Relaxed structures from a DFT study of interstitial H in amorphous In-Ga-Zn oxide (In:Ga:Zn = 1:3:6)

They can include metastable forms and reference structures, such as a clean host or a free molecule. Learned potentials proposed many of the starting structures, and made any amorphous part.

A periodic cell (Ga21HIn7O84Zn42, charge -1), relaxed in r2SCAN:
155
Lattice="12.5908 0 0 0 12.5908 0 0 0 12.5908" pbc="T T T"
O 7.59 7.323 0.161
O 2.702 7.537 0.163
Zn 1.487 0.424 0.31
Ga 1.238 6.495 0.408
O 11.131 4.251 0.634
O 10.676 9.257 0.681
Zn 0.266 3.413 0.943
Zn 10.705 7.294 1.063
Ga 11.741 10.731 1.123
O 7.689 0.293 1.231
Ga 9.477 0.793 1.19
O 1.577 4.916 1.285
Zn 8.946 10.213 1.313
Zn 4.659 10.952 1.403
O 10.261 11.766 1.422
O 3.819 2.217 1.542
Ga 6.47 3.306 1.531
O 8.257 4.026 1.482
O 5.388 9.077 1.516
O 0.008 7.048 1.742
O 5.727 4.983 1.769
In 7.551 6.094 1.771
O 2.891 10.225 1.794
In 3.473 8.284 1.931
Zn 2.903 3.763 2.047
O 1.799 0.188 2.298
O 9.496 6.54 2.305
Zn 10.027 3.802 2.42
O 9.879 1.818 2.672
O 0.081 10.339 2.657
Zn 6.725 0.462 2.911
O 1.009 3.087 2.863
O 4.994 12.129 2.893
Zn 3.631 0.994 2.974
Zn 0.3 5.217 2.962
O 8.071 10.133 3.043
Ga 1.771 10.997 3.007
O 6.443 2.364 3.083
O 3.395 6.766 3.245
Zn 12.478 8.469 3.226
Zn 6.496 8.976 3.204
Zn 0.624 1.309 3.29
Zn 4.881 5.591 3.404
O 6.725 7.018 3.531
O 11.164 4.696 3.641
O 3.679 3.968 3.87
Ga 10.203 6.237 3.993
Ga 10.163 1.113 4.332
O 10.931 7.906 4.263
O 1.47 8.467 4.357
O 11.959 1.012 4.583
Ga 8.366 10.998 4.63
O 7.376 0.001 4.708
In 5.338 2.932 4.727
Zn 1.959 3.666 4.7
Ga 2.293 6.907 4.745
O 5.396 9.561 4.669
O 2.488 11.143 4.691
O 1.104 5.469 4.819
O 4.143 1.165 4.923
In 4.611 11.469 4.875
O 8.85 5.352 4.955
O 9.981 11.915 4.969
Ga 7.219 6.152 5.1
O 5.763 5.006 5.189
O 9.316 2.154 5.61
Zn 1.594 9.792 5.84
H 11.032 6.115 6.035
O 12.241 10.087 5.96
Ga 7.823 1.163 6.135
O 1.67 2.442 6.099
O 7.963 9.956 6.072
Zn 12.367 2.05 6.161
Zn 9.774 4.083 6.181
O 3.301 6.766 6.238
In 11.311 8.223 6.28
Zn 6.208 8.918 6.282
Ga 11.323 11.612 6.264
O 6.481 2.396 6.4
Zn 12.564 5.551 6.642
O 7.151 7.145 6.624
Zn 4.54 5.303 6.662
O 11.564 3.667 6.859
O 5.011 11.83 6.88
In 3.995 1.228 7.089
O 12.201 0.352 7.17
O 3.938 3.489 7.386
O 0.21 7.397 7.371
O 9.671 8.24 7.635
O 2.337 9.313 7.61
O 8.051 0.273 7.72
Zn 2.014 3.417 7.706
Ga 8.85 9.929 7.668
Ga 3.497 7.7 7.846
O 4.966 8.864 7.769
O 10.337 11.016 7.788
O 9.133 5.096 7.925
Ga 8.472 6.841 7.897
Zn 3.663 10.734 7.991
O 2.636 12.494 7.974
Zn 6.427 2.868 8.3
Ga 0.959 0.338 8.418
O 0.941 4.888 8.384
O 4.502 6.128 8.431
Zn 12.112 3.449 8.704
In 6.314 12.193 8.659
O 5.236 1.414 8.823
Zn 0.876 8.448 8.787
O 7.538 10.164 8.936
O 0.989 2.104 9.052
Zn 4.197 4.242 9.265
Zn 8.848 0.936 9.45
O 8.113 2.697 9.382
Zn 5.855 9.244 9.446
Ga 11.074 11.545 9.424
Ga 9.219 4.159 9.494
O 7.713 7.143 9.542
O 2.446 7.325 9.523
O 6.043 4.38 9.637
O 4.898 10.999 9.584
O 0.339 11.6 9.576
Zn 5.928 6.433 9.68
O 10.695 0.706 9.772
Ga 1.713 5.642 9.908
O 10.94 3.782 10.172
O 2.722 4.154 10.438
O 0.172 8.954 10.5
O 10.247 10.362 10.54
Zn 8.392 10.581 10.643
O 7.553 12.463 10.589
Zn 1.926 2.401 10.787
O 5.26 8.065 10.861
Zn 3.83 11.8 10.935
Zn 6.929 3.395 11.002
Ga 0.959 10.519 10.998
O 8.513 4.704 11.144
Zn 3.293 8.348 11.065
O 2.728 10.215 11.091
Zn 11.375 1.76 11.219
Zn 8.54 6.71 11.238
Zn 11.008 8.739 11.248
O 0.597 5.925 11.352
O 2.898 0.848 11.539
Zn 11.388 5.244 11.499
O 10.434 6.94 11.67
O 0.465 2.037 12.174
O 9.755 1.758 12.28
Ga 6.952 12.157 12.307
Zn 6.309 8.675 12.422
O 7.566 10.329 12.412
Zn 4.499 1.507 12.514
O 6.168 2.523 12.468
Zn 9.377 3.617 12.499
O 0.329 11.446 12.481
O 5.127 12.129 12.502

A periodic cell (Ga21HIn7O84Zn42, charge -1), relaxed in HSE06:
155
Lattice="12.5908 0 0 0 12.5908 0 0 0 12.5908" pbc="T T T"
O 7.562 7.285 0.15
O 2.702 7.535 0.169
Zn 1.495 0.427 0.312
Ga 1.242 6.491 0.411
O 11.137 4.254 0.63
O 10.688 9.262 0.678
Zn 0.276 3.419 0.927
Zn 10.711 7.297 1.057
Ga 11.749 10.732 1.12
O 7.692 0.278 1.231
Ga 9.473 0.788 1.198
O 1.582 4.916 1.28
Zn 8.956 10.222 1.32
Zn 4.667 10.95 1.428
O 10.273 11.77 1.411
O 3.77 2.192 1.537
Ga 6.487 3.321 1.534
O 8.266 4.036 1.496
O 5.394 9.074 1.52
O 0.012 7.05 1.736
O 5.741 4.989 1.776
In 7.556 6.097 1.777
O 2.904 10.212 1.818
In 3.489 8.28 1.915
Zn 2.905 3.761 2.052
O 1.789 0.177 2.309
O 9.485 6.575 2.303
Zn 10.036 3.782 2.427
O 0.086 10.334 2.649
O 9.863 1.804 2.684
Zn 6.727 0.468 2.917
O 1.004 3.095 2.858
O 4.997 12.127 2.918
Zn 3.63 0.986 2.983
Zn 0.299 5.223 2.961
Ga 1.77 10.99 3.007
O 6.415 2.366 3.071
O 8.086 10.129 3.054
Zn 12.475 8.469 3.233
Zn 6.506 8.974 3.212
Zn 0.622 1.318 3.289
O 3.413 6.793 3.251
Zn 4.888 5.599 3.407
O 6.735 7.012 3.533
O 11.156 4.718 3.627
O 3.688 3.972 3.868
Ga 10.19 6.247 3.98
Ga 10.157 1.105 4.343
O 10.933 7.899 4.276
O 1.462 8.462 4.365
O 11.95 1.033 4.573
Ga 8.379 10.999 4.635
O 7.421 0.016 4.697
In 5.339 2.937 4.723
Zn 1.961 3.676 4.69
Ga 2.299 6.914 4.74
O 5.409 9.57 4.673
O 2.486 11.131 4.69
O 1.113 5.479 4.809
O 4.147 1.179 4.933
O 8.849 5.358 4.948
In 4.591 11.451 4.877
O 9.998 11.905 4.972
Ga 7.218 6.146 5.101
O 5.762 5.006 5.191
O 9.322 2.151 5.617
Zn 1.574 9.785 5.843
H 11.009 6.119 6.045
O 12.223 10.069 5.986
Ga 7.825 1.173 6.133
O 1.657 2.458 6.087
O 7.969 9.97 6.078
Zn 12.363 2.046 6.16
Zn 9.778 4.092 6.184
O 3.293 6.765 6.238
In 11.301 8.204 6.287
Zn 6.216 8.92 6.285
Ga 11.315 11.597 6.279
O 6.493 2.413 6.382
Zn 12.569 5.548 6.638
O 7.165 7.145 6.615
Zn 4.523 5.298 6.659
O 11.566 3.669 6.862
O 5.003 11.828 6.865
In 4 1.221 7.079
O 12.205 0.339 7.162
O 3.928 3.481 7.387
O 0.191 7.391 7.379
O 9.664 8.242 7.629
O 2.342 9.31 7.608
O 8.031 0.283 7.718
Zn 2.005 3.401 7.707
Ga 8.849 9.928 7.673
Ga 3.5 7.698 7.841
O 4.965 8.86 7.765
O 10.325 11.024 7.8
O 9.126 5.096 7.932
Ga 8.473 6.839 7.896
Zn 3.655 10.742 7.988
O 2.63 12.507 7.952
Zn 6.431 2.865 8.291
Ga 0.956 0.338 8.41
O 0.946 4.884 8.39
O 4.502 6.13 8.425
In 6.307 12.194 8.646
Zn 12.112 3.462 8.707
O 5.24 1.406 8.789
Zn 0.885 8.441 8.781
O 7.537 10.165 8.934
O 0.984 2.098 9.048
Zn 4.193 4.248 9.255
Zn 8.835 0.935 9.448
O 8.11 2.699 9.382
Zn 5.842 9.26 9.438
Ga 11.073 11.547 9.43
Ga 9.213 4.156 9.496
O 7.716 7.129 9.538
O 2.449 7.315 9.519
O 6.036 4.376 9.633
O 4.895 11.017 9.571
O 0.336 11.612 9.578
Zn 5.926 6.433 9.678
O 10.681 0.698 9.783
Ga 1.715 5.636 9.909
O 10.933 3.793 10.167
O 2.721 4.15 10.431
O 0.173 8.967 10.488
O 10.245 10.361 10.532
Zn 8.392 10.588 10.638
O 7.541 12.458 10.592
Zn 1.928 2.39 10.782
O 5.26 8.079 10.856
Zn 6.92 3.404 10.999
Ga 0.96 10.524 10.992
Zn 3.839 11.788 10.953
O 8.514 4.692 11.145
Zn 3.29 8.34 11.063
O 2.725 10.213 11.085
Zn 11.365 1.752 11.228
Zn 8.54 6.697 11.238
Zn 11.016 8.744 11.246
O 0.606 5.927 11.354
O 2.909 0.846 11.539
Zn 11.393 5.253 11.49
O 10.433 6.945 11.666
O 0.466 2.032 12.171
O 9.759 1.763 12.303
Ga 6.955 12.142 12.31
Zn 6.314 8.664 12.426
O 7.574 10.323 12.411
Zn 4.507 1.504 12.531
O 6.165 2.543 12.48
Zn 9.384 3.625 12.508
O 0.34 11.439 12.482
O 5.135 12.12 12.515

A periodic cell (Ga21HIn7O84Zn42, charge -1), relaxed in r2SCAN:
155
Lattice="12.5908 0 0 0 12.5908 0 0 0 12.5908" pbc="T T T"
Zn 1.46 0.462 0.243
O 2.637 7.655 0.211
Zn 9.616 3.838 0.381
Ga 1.357 6.372 0.425
O 11.38 4.586 0.582
O 10.782 9.212 0.668
Zn 0.45 3.566 0.846
O 2.021 4.737 0.842
Zn 10.843 7.113 0.978
Ga 11.763 10.743 1.073
O 7.708 0.241 1.259
Ga 9.477 0.812 1.264
Zn 9.033 10.103 1.356
Zn 4.704 10.998 1.442
O 10.274 11.762 1.42
O 4.207 2.391 1.522
Ga 6.252 3.226 1.532
O 5.355 9.097 1.524
O 8.106 4.078 1.605
In 7.408 6.098 1.681
Zn 3.525 4.211 1.815
O 5.495 4.929 1.751
O 0.092 6.86 1.795
O 2.908 10.359 1.815
In 3.396 8.386 1.995
O 9.316 6.917 2.086
O 1.818 0.398 2.26
O 0.121 10.365 2.608
O 0.702 3.379 2.84
O 5.004 12.303 2.825
Zn 3.7 1.242 2.943
O 9.568 1.717 2.888
Zn 6.803 0.51 2.963
Ga 1.742 11.183 2.95
Zn 12.329 5.151 3.082
Zn 12.561 8.447 3.132
O 8.112 10.005 3.068
Zn 0.554 1.545 3.157
O 6.585 2.42 3.161
O 3.344 6.75 3.197
Zn 6.472 8.913 3.214
Zn 9.031 3.609 3.333
O 6.609 6.944 3.474
Zn 4.944 5.759 3.551
O 3.768 3.975 3.829
O 10.577 4.864 3.756
Ga 9.731 6.561 3.879
O 11.08 7.824 4.251
O 1.549 8.518 4.285
Ga 10.178 0.899 4.383
Zn 1.966 3.781 4.43
O 11.99 0.967 4.475
O 5.336 9.733 4.545
Ga 8.386 10.893 4.631
Ga 2.236 6.89 4.694
O 2.426 11.277 4.652
O 7.446 12.507 4.736
In 5.493 3.049 4.798
O 0.964 5.526 4.757
In 4.515 11.641 4.762
O 4.219 1.246 4.939
Ga 7.553 5.928 4.966
O 10.063 11.693 4.966
O 8.246 4.169 5.06
O 5.797 5.117 5.257
O 9.493 1.815 5.842
Zn 1.668 9.838 5.754
O 1.611 2.647 5.912
Zn 12.383 2.085 6.029
O 7.923 9.871 6.118
O 12.34 10.111 6.061
Ga 7.855 1.038 6.212
Zn 9.76 3.874 6.177
O 3.176 6.681 6.25
H 7.698 7.911 6.243
In 11.294 8.336 6.216
Zn 5.928 9.663 6.347
Ga 11.374 11.613 6.321
O 6.436 2.196 6.504
Zn 0.198 5.452 6.61
O 7.431 7.03 6.576
Zn 4.556 5.323 6.676
O 11.598 3.766 6.767
O 5.114 11.641 6.823
O 12.242 0.42 7.118
In 4.216 1.23 7.098
O 12.586 7.245 7.312
O 4.037 3.452 7.393
O 2.333 9.272 7.533
Zn 2.115 3.368 7.594
O 9.706 8.281 7.626
O 4.993 8.81 7.745
Ga 8.858 9.97 7.724
O 8.059 0.123 7.793
Ga 3.518 7.664 7.816
O 10.366 11.035 7.827
O 2.711 12.519 7.827
O 9.334 5.096 8.018
Ga 8.647 6.794 8.032
Zn 3.603 10.734 7.998
Ga 1.037 0.363 8.332
O 1.063 4.855 8.344
Zn 6.513 2.838 8.389
O 4.56 6.124 8.438
Zn 12.208 3.442 8.609
Zn 0.848 8.356 8.656
In 6.339 12.147 8.792
O 5.299 1.371 8.912
O 1.102 2.116 8.961
O 7.542 10.113 8.993
Zn 4.301 4.218 9.268
O 8.223 2.682 9.373
O 2.446 7.332 9.446
Zn 5.837 9.2 9.439
Zn 8.873 0.891 9.469
Ga 11.117 11.582 9.47
O 0.39 11.662 9.514
Ga 9.361 4.108 9.577
O 7.751 7.129 9.568
O 4.853 10.96 9.56
O 6.143 4.373 9.699
Zn 5.953 6.421 9.774
O 10.705 0.719 9.866
Ga 1.799 5.618 9.884
O 11.107 3.728 10.137
O 0.145 9.005 10.324
O 2.808 4.144 10.405
O 10.285 10.389 10.568
O 7.607 12.404 10.646
Zn 8.428 10.507 10.703
Zn 1.959 2.429 10.759
O 5.191 8.063 10.831
Ga 0.959 10.524 10.915
O 2.715 10.207 11.04
Zn 3.837 11.765 10.973
Zn 7.114 3.454 11.096
Zn 3.236 8.329 11.063
Zn 11.06 8.744 11.227
Zn 11.354 1.876 11.267
O 8.723 4.621 11.262
O 0.686 6.032 11.286
Zn 8.586 6.633 11.268
Zn 11.503 5.288 11.353
O 2.941 0.861 11.536
O 10.464 6.956 11.573
O 0.51 2.088 12.134
Zn 4.561 1.5 12.439
O 6.262 2.47 12.423
Zn 6.242 8.643 12.427
O 0.347 11.454 12.419
Ga 6.99 12.083 12.358
O 9.897 1.955 12.531
O 7.214 7.021 12.495
O 7.597 10.232 12.458
O 5.161 12.091 12.47

A periodic cell (Ga21HIn7O84Zn42, charge -1), relaxed in HSE06:
155
Lattice="12.5908 0 0 0 12.5908 0 0 0 12.5908" pbc="T T T"
Zn 1.462 0.461 0.239
O 2.646 7.642 0.2
Zn 9.615 3.836 0.386
Ga 1.353 6.374 0.421
O 11.384 4.58 0.57
O 10.79 9.221 0.663
Zn 0.458 3.569 0.838
O 2.02 4.752 0.854
Zn 10.84 7.124 0.972
Ga 11.77 10.744 1.07
O 7.712 0.23 1.258
Ga 9.476 0.809 1.28
Zn 9.041 10.114 1.361
O 10.286 11.767 1.417
O 4.188 2.385 1.523
Ga 6.263 3.242 1.536
O 5.367 9.097 1.516
Zn 4.706 10.996 1.457
O 8.107 4.09 1.62
O 5.496 4.932 1.749
In 7.414 6.103 1.694
Zn 3.534 4.206 1.807
O 0.091 6.868 1.784
O 2.919 10.331 1.834
In 3.43 8.37 1.952
O 9.316 6.921 2.078
O 1.81 0.38 2.262
O 0.127 10.358 2.598
O 0.708 3.369 2.832
O 5.003 12.296 2.841
Zn 3.705 1.234 2.943
O 9.553 1.707 2.903
Ga 1.745 11.167 2.945
Zn 6.802 0.512 2.966
Zn 12.339 5.142 3.082
Zn 12.545 8.443 3.14
O 8.123 10.006 3.076
Zn 0.548 1.535 3.154
O 6.554 2.416 3.155
O 3.356 6.796 3.213
Zn 6.477 8.915 3.221
Zn 9.052 3.619 3.343
Zn 4.944 5.766 3.549
O 6.603 6.945 3.461
O 10.584 4.88 3.739
O 3.771 3.986 3.832
Ga 9.72 6.563 3.87
O 11.051 7.837 4.261
O 1.492 8.502 4.335
Ga 10.168 0.898 4.398
Zn 1.966 3.788 4.425
O 11.973 0.989 4.469
O 5.349 9.755 4.544
Ga 8.394 10.893 4.635
O 2.425 11.262 4.646
Ga 2.235 6.9 4.697
O 7.472 12.513 4.731
In 5.484 3.051 4.791
O 0.973 5.529 4.757
In 4.497 11.637 4.764
O 4.219 1.245 4.946
Ga 7.566 5.918 4.965
O 10.069 11.692 4.973
O 8.254 4.159 5.067
O 5.804 5.109 5.252
Zn 1.643 9.842 5.764
O 9.489 1.803 5.86
O 1.605 2.655 5.905
Zn 12.383 2.083 6.028
O 7.93 9.878 6.12
O 12.318 10.107 6.1
Ga 7.845 1.041 6.209
Zn 9.749 3.862 6.207
O 3.179 6.686 6.247
H 7.706 7.892 6.246
In 11.299 8.328 6.213
Zn 5.933 9.676 6.344
Ga 11.357 11.61 6.341
O 6.433 2.202 6.487
Zn 0.198 5.447 6.609
O 7.439 7.018 6.583
Zn 4.553 5.323 6.665
O 11.597 3.762 6.775
O 5.104 11.648 6.812
O 12.244 0.411 7.114
In 4.222 1.228 7.09
O 12.56 7.235 7.321
O 4.032 3.446 7.392
O 2.338 9.273 7.536
Zn 2.11 3.356 7.591
O 9.704 8.277 7.608
O 4.991 8.813 7.735
Ga 8.858 9.961 7.725
O 8.034 0.138 7.795
Ga 3.523 7.666 7.808
O 10.345 11.049 7.84
O 2.708 12.535 7.814
O 9.337 5.094 8.032
Ga 8.655 6.79 8.03
Zn 3.6 10.747 7.991
Ga 1.035 0.364 8.326
O 1.067 4.852 8.344
Zn 6.513 2.835 8.381
O 4.566 6.129 8.427
Zn 12.211 3.45 8.615
Zn 0.854 8.348 8.649
In 6.335 12.153 8.794
O 5.3 1.366 8.889
O 1.099 2.111 8.957
O 7.545 10.112 8.99
Zn 4.296 4.228 9.254
O 8.22 2.686 9.372
O 2.451 7.321 9.437
Zn 5.826 9.217 9.425
Zn 8.864 0.895 9.465
Ga 11.115 11.585 9.476
O 0.386 11.671 9.515
Ga 9.357 4.105 9.585
O 7.763 7.114 9.565
O 4.853 10.976 9.551
O 6.134 4.369 9.693
Zn 5.958 6.422 9.76
O 10.692 0.712 9.881
Ga 1.8 5.614 9.881
O 11.102 3.733 10.136
O 0.15 9.014 10.315
O 2.806 4.143 10.396
O 10.285 10.386 10.558
O 7.594 12.402 10.646
Zn 8.432 10.519 10.695
Zn 1.964 2.419 10.753
O 5.203 8.074 10.824
Ga 0.961 10.527 10.907
O 2.713 10.206 11.035
Zn 3.843 11.756 10.987
Zn 7.101 3.461 11.091
Zn 3.24 8.325 11.05
Zn 11.069 8.748 11.223
Zn 11.346 1.878 11.277
O 8.721 4.613 11.266
O 0.693 6.03 11.283
Zn 8.584 6.622 11.273
Zn 11.505 5.297 11.353
O 2.951 0.86 11.54
O 10.463 6.962 11.568
O 0.515 2.084 12.131
O 6.261 2.487 12.435
Zn 6.261 8.633 12.422
O 0.355 11.444 12.416
Ga 6.995 12.072 12.36
Zn 4.571 1.495 12.455
O 7.219 7.008 12.509
O 7.607 10.234 12.453
O 5.17 12.083 12.479
O 9.907 1.952 12.558

A periodic cell (Ga21HIn7O84Zn42, charge -1), relaxed in r2SCAN:
155
Lattice="12.5908 0 0 0 12.5908 0 0 0 12.5908" pbc="T T T"
O 2.643 7.584 0.147
Zn 1.501 0.448 0.295
Ga 1.386 6.277 0.277
O 7.625 7.391 0.331
O 2.037 4.59 0.56
O 11.178 4.21 0.689
Zn 0.406 3.504 0.752
O 10.772 9.195 0.764
Ga 9.479 0.763 1.106
Ga 11.751 10.736 1.147
O 7.686 0.299 1.221
Zn 10.896 7.241 1.19
Zn 8.954 10.093 1.292
O 10.206 11.707 1.328
Zn 4.636 10.991 1.415
O 8.351 4.067 1.548
O 3.997 2.221 1.615
Ga 6.544 3.349 1.574
O 0.135 6.605 1.619
O 5.271 9.098 1.552
O 5.848 5.036 1.829
O 2.807 10.379 1.751
Zn 3.12 3.862 1.889
In 7.711 6.131 1.929
In 3.268 8.404 1.942
O 1.766 0.37 2.305
Zn 10.101 3.789 2.472
O 9.658 6.614 2.522
O 9.997 1.771 2.563
O 0.997 3.372 2.731
O 0.035 10.552 2.755
Zn 6.727 0.492 2.891
O 4.99 12.176 2.901
Zn 3.611 1.034 3.024
Zn 0.098 5.232 2.985
O 8.062 10.045 3.023
Ga 1.759 11.176 3.018
O 6.568 2.4 3.135
Zn 0.551 1.602 3.164
O 3.403 6.828 3.203
Zn 6.412 8.971 3.203
Zn 4.949 5.733 3.397
O 6.727 7.034 3.631
O 3.76 4.044 3.752
O 11.062 4.611 3.915
Zn 12.246 9.104 3.975
Ga 10.191 0.987 4.2
Ga 10.243 6.298 4.286
O 1.587 8.652 4.256
O 11.99 1.022 4.472
Zn 2.064 3.832 4.515
Ga 8.355 10.918 4.6
In 5.369 2.985 4.705
O 1.078 5.607 4.683
Ga 2.266 7.026 4.666
O 11.01 7.902 4.732
O 5.386 9.583 4.71
O 2.557 11.303 4.671
O 7.297 12.477 4.697
In 4.697 11.529 4.885
O 10.002 11.826 4.897
O 4.114 1.271 4.966
O 8.775 5.346 5.025
Ga 7.179 6.181 5.232
O 5.719 5.035 5.257
O 9.212 2.014 5.378
Zn 9.754 3.857 5.833
Zn 1.739 9.94 5.824
O 12.341 10.095 5.761
O 1.222 3.118 6.021
Ga 7.784 1.071 6.091
Zn 12.279 1.937 6.142
O 7.96 9.951 6.09
O 3.182 6.8 6.233
Ga 11.354 11.531 6.21
Zn 0.074 4.868 6.299
Zn 6.201 8.957 6.33
O 6.458 2.335 6.409
O 11.088 5.995 6.427
Zn 4.415 5.322 6.649
O 7.102 7.178 6.747
In 11.607 8.081 6.861
O 5.1 11.853 6.9
O 11.227 3.333 6.957
O 12.335 0.238 7.065
In 4.189 1.243 7.147
H 10.513 5.666 7.16
O 3.878 3.449 7.33
O 2.331 9.378 7.593
O 8.098 0.29 7.718
Ga 8.878 9.924 7.665
Zn 2.003 3.374 7.799
Ga 3.464 7.741 7.834
O 9.641 8.249 7.78
O 4.942 8.897 7.812
O 10.403 10.978 7.752
Zn 3.715 10.762 8.015
O 2.712 12.557 7.957
O 9.176 5.258 8.102
Ga 8.396 6.927 8.069
Zn 6.551 2.867 8.307
O 0.771 4.91 8.261
Ga 1.004 0.291 8.405
O 4.455 6.147 8.418
Zn 12.029 3.399 8.699
Zn 0.757 8.524 8.725
In 6.399 12.179 8.718
O 5.354 1.438 8.899
O 7.551 10.176 8.934
O 0.964 2.074 8.991
Zn 4.249 4.226 9.213
O 8.171 2.727 9.42
O 2.335 7.363 9.417
Ga 11.102 11.497 9.421
Zn 8.891 0.959 9.475
Zn 5.867 9.24 9.498
Ga 9.253 4.205 9.565
O 6.072 4.404 9.611
O 4.934 11.021 9.609
O 0.373 11.569 9.564
O 10.739 0.67 9.726
Ga 1.605 5.654 9.745
Zn 5.854 6.454 9.708
O 7.613 7.237 9.705
O 2.626 4.118 10.136
O 10.956 3.767 10.243
O 10.284 10.318 10.549
O 0.214 8.947 10.569
O 7.625 12.435 10.611
Zn 8.425 10.519 10.657
Zn 1.925 2.41 10.762
O 5.191 8.066 10.898
Zn 6.942 3.447 11.019
Zn 3.216 8.353 11.036
Ga 0.973 10.523 11.036
Zn 3.851 11.829 10.951
O 2.748 10.248 11.072
Zn 11.366 1.755 11.184
O 8.518 4.733 11.214
O 0.563 5.934 11.224
Zn 11.061 8.697 11.315
Zn 8.512 6.739 11.368
Zn 11.382 5.263 11.547
O 2.944 0.898 11.556
O 10.419 6.932 11.781
O 0.463 2.001 12.097
O 9.72 1.754 12.206
Ga 6.977 12.103 12.312
O 7.558 10.275 12.408
O 6.217 2.59 12.504
Zn 9.412 3.613 12.537
Zn 6.23 8.611 12.497
O 0.348 11.457 12.515
O 5.154 12.136 12.503
Zn 4.566 1.517 12.55

A periodic cell (Ga21HIn7O84Zn42, charge -1), relaxed in HSE06:
155
Lattice="12.5908 0 0 0 12.5908 0 0 0 12.5908" pbc="T T T"
O 2.657 7.568 0.137
Zn 1.508 0.446 0.296
Ga 1.384 6.279 0.274
O 7.605 7.351 0.309
O 2.03 4.602 0.58
O 11.183 4.213 0.682
Zn 0.412 3.5 0.752
O 10.776 9.205 0.757
Ga 9.478 0.762 1.122
Ga 11.761 10.733 1.146
O 7.691 0.283 1.224
Zn 10.89 7.247 1.179
Zn 8.969 10.119 1.304
O 10.229 11.718 1.328
Zn 4.646 10.988 1.436
O 5.297 9.097 1.547
O 3.94 2.184 1.61
Ga 6.559 3.364 1.575
O 8.354 4.079 1.555
O 0.131 6.611 1.603
O 5.852 5.04 1.828
O 2.829 10.344 1.778
Zn 3.125 3.848 1.884
In 7.707 6.133 1.922
In 3.318 8.382 1.901
O 1.757 0.335 2.314
Zn 10.11 3.784 2.473
O 9.638 6.641 2.511
O 9.969 1.77 2.582
O 0.983 3.356 2.733
O 0.04 10.528 2.748
Zn 6.725 0.496 2.898
O 4.993 12.168 2.925
Zn 3.603 1.012 3.037
Zn 0.105 5.243 2.979
O 8.083 10.052 3.038
Ga 1.76 11.141 3.021
O 6.535 2.403 3.123
Zn 0.552 1.577 3.161
O 3.419 6.863 3.213
Zn 6.436 8.97 3.209
Zn 4.946 5.731 3.396
O 6.738 7.027 3.623
O 3.762 4.045 3.749
O 11.062 4.647 3.892
Zn 12.235 9.103 3.998
Ga 10.179 1.005 4.223
Ga 10.225 6.308 4.264
O 1.558 8.644 4.302
O 11.975 1.05 4.474
Zn 2.052 3.837 4.496
Ga 8.363 10.928 4.613
In 5.361 2.987 4.701
O 1.092 5.612 4.672
Ga 2.271 7.035 4.667
O 10.989 7.897 4.745
O 5.409 9.589 4.71
O 2.558 11.286 4.67
O 7.327 12.494 4.693
In 4.678 11.503 4.887
O 10.002 11.844 4.911
O 4.108 1.287 4.973
O 8.779 5.354 5.028
Ga 7.178 6.174 5.222
O 5.72 5.032 5.251
O 9.206 2.031 5.399
Zn 1.711 9.938 5.838
O 12.321 10.112 5.766
Zn 9.738 3.876 5.879
O 1.225 3.126 6.016
Ga 7.776 1.084 6.091
Zn 12.286 1.944 6.146
O 7.972 9.962 6.099
O 3.185 6.799 6.231
Ga 11.341 11.54 6.224
Zn 0.081 4.871 6.292
Zn 6.215 8.956 6.331
O 6.456 2.349 6.396
O 11.096 5.99 6.447
Zn 4.413 5.319 6.645
O 7.116 7.173 6.731
In 11.594 8.069 6.86
O 5.091 11.855 6.882
O 11.233 3.336 6.963
O 12.329 0.242 7.07
In 4.188 1.239 7.133
H 10.531 5.662 7.181
O 3.874 3.442 7.335
O 2.341 9.38 7.596
O 8.075 0.301 7.716
Ga 8.88 9.92 7.673
Zn 1.997 3.373 7.792
Ga 3.468 7.74 7.827
O 9.635 8.245 7.781
O 4.943 8.89 7.803
O 10.392 10.989 7.763
O 2.702 12.57 7.932
Zn 3.709 10.773 8.01
O 9.173 5.245 8.098
Ga 8.399 6.915 8.057
Zn 6.54 2.861 8.305
O 0.78 4.912 8.264
Ga 1.002 0.296 8.4
O 4.458 6.147 8.412
Zn 12.036 3.416 8.701
Zn 0.761 8.524 8.714
In 6.391 12.179 8.708
O 5.349 1.424 8.872
O 7.552 10.18 8.935
O 0.967 2.074 8.989
Zn 4.237 4.233 9.203
O 8.163 2.726 9.416
O 2.341 7.354 9.408
Ga 11.104 11.502 9.424
Zn 8.88 0.958 9.466
Zn 5.857 9.252 9.483
Ga 9.246 4.196 9.564
O 6.056 4.394 9.617
O 4.93 11.034 9.594
O 0.372 11.584 9.569
O 10.725 0.664 9.742
Ga 1.613 5.65 9.746
Zn 5.854 6.449 9.71
O 7.619 7.211 9.689
O 2.626 4.12 10.145
O 10.949 3.773 10.236
O 10.284 10.321 10.539
O 0.216 8.959 10.556
O 7.61 12.435 10.611
Zn 8.429 10.535 10.652
Zn 1.927 2.399 10.758
O 5.198 8.077 10.888
Zn 6.934 3.451 11.02
Zn 3.218 8.348 11.023
Ga 0.976 10.525 11.029
Zn 3.86 11.817 10.964
O 2.746 10.245 11.072
Zn 11.357 1.754 11.195
O 8.52 4.717 11.211
O 0.572 5.933 11.222
Zn 11.067 8.706 11.31
Zn 8.517 6.723 11.355
Zn 11.387 5.271 11.538
O 2.952 0.892 11.554
O 10.419 6.938 11.768
O 0.465 1.995 12.101
O 9.726 1.756 12.234
Ga 6.982 12.095 12.315
O 7.573 10.277 12.409
O 6.212 2.603 12.517
Zn 9.419 3.618 12.543
Zn 6.249 8.608 12.487
O 0.361 11.444 12.517
O 5.163 12.125 12.514
Zn 4.572 1.509 12.563
